Relaxed structures from a DFT study of WC (P-6m2); WC-type structure, in shear on (10-10) along [-12-10]

They can include metastable forms, forms that only their symmetry keeps from distorting, and reference structures, such as a clean host or a free molecule. Many lattices were held, and may come from another functional.

The crystal (WC), relaxed in r2SCAN with its shear strain held at 1.4% and its other strains free:
{"group": "Pm", "cell": {"a": 2.895, "b": 2.835, "c": 2.911, "beta": 119.38}, "sites": [["C", "1b", 0.3334, 0.5, 0.666], ["W", "1a", 0.9999, 0, 0.0007]]}

The crystal (WC), relaxed in r2SCAN with its shear strain held at 3.5% and its other strains free:
{"group": "Pm", "cell": {"a": 2.871, "b": 2.835, "c": 2.909, "beta": 118.42}, "sites": [["C", "1b", 0.3337, 0.5, 0.6651], ["W", "1a", 0.9996, 0, 0.0016]]}

The crystal (WC), relaxed in r2SCAN with its shear strain held at 7% and its other strains free:
{"group": "Pm", "cell": {"a": 2.837, "b": 2.834, "c": 2.904, "beta": 116.71}, "sites": [["C", "1b", 0.3345, 0.5, 0.6639], ["W", "1a", 0.9989, 0, 0.0028]]}

The crystal (WC), relaxed in r2SCAN with its shear strain held at 10.5% and its other strains free:
{"group": "Pm", "cell": {"a": 2.81, "b": 2.83, "c": 2.898, "beta": 114.92}, "sites": [["C", "1b", 0.6646, 0.5, 0.3372], ["W", "1a", 0.0021, 0, 0.9961]]}

The crystal (WC), relaxed in r2SCAN with its shear strain held at 14% and its other strains free:
{"group": "Pm", "cell": {"a": 2.79, "b": 2.825, "c": 2.889, "beta": 113.03}, "sites": [["C", "1b", 0.6632, 0.5, 0.3383], ["W", "1a", 0.0034, 0, 0.995]]}

The crystal (WC), relaxed in r2SCAN with its shear strain held at 17.5% and its other strains free:
{"group": "Pm", "cell": {"a": 2.776, "b": 2.819, "c": 2.88, "beta": 111.09}, "sites": [["C", "1b", 0.6615, 0.5, 0.3395], ["W", "1a", 0.0051, 0, 0.9939]]}

The crystal (WC), relaxed in r2SCAN with its shear strain held at 21% and its other strains free:
{"group": "Pm", "cell": {"a": 2.765, "b": 2.813, "c": 2.869, "beta": 109.11}, "sites": [["C", "1b", 0.6596, 0.5, 0.3408], ["W", "1a", 0.007, 0, 0.9926]]}

The crystal (WC), relaxed in r2SCAN with its shear strain held at 24.5% and its other strains free:
{"group": "Pm", "cell": {"a": 2.76, "b": 2.806, "c": 2.859, "beta": 107.1}, "sites": [["C", "1b", 0.6574, 0.5, 0.3422], ["W", "1a", 0.0092, 0, 0.9911]]}

The crystal (WC), relaxed in r2SCAN with its shear strain held at 31.5% and its other strains free:
{"group": "Pm", "cell": {"a": 2.758, "b": 2.786, "c": 2.832, "beta": 103.03}, "sites": [["C", "1b", 0.6515, 0.5, 0.3477], ["W", "1a", 0.0151, 0, 0.9857]]}

The crystal (WC), relaxed in r2SCAN with its shear strain held at 28% and its other strains free:
{"group": "Pm", "cell": {"a": 2.758, "b": 2.796, "c": 2.846, "beta": 105.06}, "sites": [["C", "1b", 0.6547, 0.5, 0.3447], ["W", "1a", 0.0119, 0, 0.9886]]}

The crystal (WC), relaxed in PBEsol with its shear strain held at 1.4% and its other strains free:
{"group": "Pm", "cell": {"a": 2.882, "b": 2.828, "c": 2.899, "beta": 119.38}, "sites": [["C", "1b", 0.3334, 0.5, 0.6658], ["W", "1a", 0.9999, 0, 0.0008]]}

The crystal (WC), relaxed in PBEsol with its shear strain held at 3.5% and its other strains free:
{"group": "Pm", "cell": {"a": 2.859, "b": 2.828, "c": 2.897, "beta": 118.42}, "sites": [["C", "1b", 0.3337, 0.5, 0.6647], ["W", "1a", 0.9996, 0, 0.002]]}

The crystal (WC), relaxed in PBEsol with its shear strain held at 7% and its other strains free:
{"group": "Pm", "cell": {"a": 2.825, "b": 2.825, "c": 2.891, "beta": 116.71}, "sites": [["C", "1b", 0.3346, 0.5, 0.6631], ["W", "1a", 0.9987, 0, 0.0035]]}

The crystal (WC), relaxed in PBEsol with its shear strain held at 10.5% and its other strains free:
{"group": "Pm", "cell": {"a": 2.798, "b": 2.822, "c": 2.884, "beta": 114.9}, "sites": [["C", "1b", 0.6643, 0.5, 0.3381], ["W", "1a", 0.0024, 0, 0.9953]]}

The crystal (WC), relaxed in PBEsol with its shear strain held at 14% and its other strains free:
{"group": "Pm", "cell": {"a": 2.778, "b": 2.817, "c": 2.874, "beta": 113.0}, "sites": [["C", "1b", 0.6628, 0.5, 0.3392], ["W", "1a", 0.0039, 0, 0.9941]]}

The crystal (WC), relaxed in PBEsol with its shear strain held at 17.5% and its other strains free:
{"group": "Pm", "cell": {"a": 2.764, "b": 2.81, "c": 2.865, "beta": 111.06}, "sites": [["C", "1b", 0.661, 0.5, 0.3408], ["W", "1a", 0.0057, 0, 0.9926]]}

The crystal (WC), relaxed in PBEsol with its shear strain held at 21% and its other strains free:
{"group": "Pm", "cell": {"a": 2.753, "b": 2.803, "c": 2.855, "beta": 109.08}, "sites": [["C", "1b", 0.6589, 0.5, 0.3423], ["W", "1a", 0.0078, 0, 0.991]]}

The crystal (WC), relaxed in PBEsol with its shear strain held at 24.5% and its other strains free:
{"group": "Pm", "cell": {"a": 2.749, "b": 2.795, "c": 2.843, "beta": 107.06}, "sites": [["C", "1b", 0.6564, 0.5, 0.3441], ["W", "1a", 0.0102, 0, 0.9892]]}

The crystal (WC), relaxed in PBEsol with its shear strain held at 31.5% and its other strains free:
{"group": "Pm", "cell": {"a": 2.747, "b": 2.773, "c": 2.817, "beta": 102.99}, "sites": [["C", "1b", 0.65, 0.5, 0.3498], ["W", "1a", 0.0166, 0, 0.9836]]}

The crystal (WC), relaxed in PBEsol with its shear strain held at 29.75% and its other strains free:
{"group": "Pm", "cell": {"a": 2.747, "b": 2.779, "c": 2.824, "beta": 104.01}, "sites": [["C", "1b", 0.652, 0.5, 0.348], ["W", "1a", 0.0147, 0, 0.9853]]}

The crystal (WC), relaxed in PBEsol with its shear strain held at 28% and its other strains free:
{"group": "Pm", "cell": {"a": 2.746, "b": 2.784, "c": 2.83, "beta": 105.03}, "sites": [["C", "1b", 0.6535, 0.5, 0.3467], ["W", "1a", 0.0132, 0, 0.9866]]}

The crystal (WC), relaxed in RPBE with its shear strain held at 1.4% and its other strains free:
{"group": "Pm", "cell": {"a": 2.916, "b": 2.857, "c": 2.933, "beta": 119.38}, "sites": [["C", "1b", 0.3334, 0.5, 0.6659], ["W", "1a", 0.9999, 0, 0.0007]]}

The crystal (WC), relaxed in RPBE with its shear strain held at 3.5% and its other strains free:
{"group": "Pm", "cell": {"a": 2.893, "b": 2.857, "c": 2.931, "beta": 118.42}, "sites": [["C", "1b", 0.3337, 0.5, 0.665], ["W", "1a", 0.9996, 0, 0.0017]]}

The crystal (WC), relaxed in RPBE with its shear strain held at 7% and its other strains free:
{"group": "Pm", "cell": {"a": 2.859, "b": 2.855, "c": 2.926, "beta": 116.71}, "sites": [["C", "1b", 0.3345, 0.5, 0.6637], ["W", "1a", 0.9988, 0, 0.0029]]}

The crystal (WC), relaxed in RPBE with its shear strain held at 10.5% and its other strains free:
{"group": "Pm", "cell": {"a": 2.832, "b": 2.851, "c": 2.919, "beta": 114.92}, "sites": [["C", "1b", 0.6645, 0.5, 0.3374], ["W", "1a", 0.0022, 0, 0.9959]]}

The crystal (WC), relaxed in RPBE with its shear strain held at 14% and its other strains free:
{"group": "Pm", "cell": {"a": 2.811, "b": 2.847, "c": 2.911, "beta": 113.03}, "sites": [["C", "1b", 0.6631, 0.5, 0.3386], ["W", "1a", 0.0036, 0, 0.9948]]}

The crystal (WC), relaxed in RPBE with its shear strain held at 17.5% and its other strains free:
{"group": "Pm", "cell": {"a": 2.796, "b": 2.841, "c": 2.901, "beta": 111.08}, "sites": [["C", "1b", 0.6613, 0.5, 0.3398], ["W", "1a", 0.0053, 0, 0.9936]]}

The crystal (WC), relaxed in RPBE with its shear strain held at 21% and its other strains free:
{"group": "Pm", "cell": {"a": 2.787, "b": 2.834, "c": 2.891, "beta": 109.1}, "sites": [["C", "1b", 0.6593, 0.5, 0.3411], ["W", "1a", 0.0073, 0, 0.9922]]}

The crystal (WC), relaxed in RPBE with its shear strain held at 24.5% and its other strains free:
{"group": "Pm", "cell": {"a": 2.782, "b": 2.827, "c": 2.88, "beta": 107.09}, "sites": [["C", "1b", 0.6571, 0.5, 0.3427], ["W", "1a", 0.0096, 0, 0.9906]]}

The crystal (WC), relaxed in RPBE with its shear strain held at 31.5% and its other strains free:
{"group": "Pm", "cell": {"a": 2.781, "b": 2.806, "c": 2.855, "beta": 103.04}, "sites": [["C", "1b", 0.6512, 0.5, 0.3479], ["W", "1a", 0.0155, 0, 0.9855]]}

The crystal (WC), relaxed in RPBE with its shear strain held at 28% and its other strains free:
{"group": "Pm", "cell": {"a": 2.78, "b": 2.817, "c": 2.868, "beta": 105.06}, "sites": [["C", "1b", 0.6543, 0.5, 0.3451], ["W", "1a", 0.0123, 0, 0.9883]]}
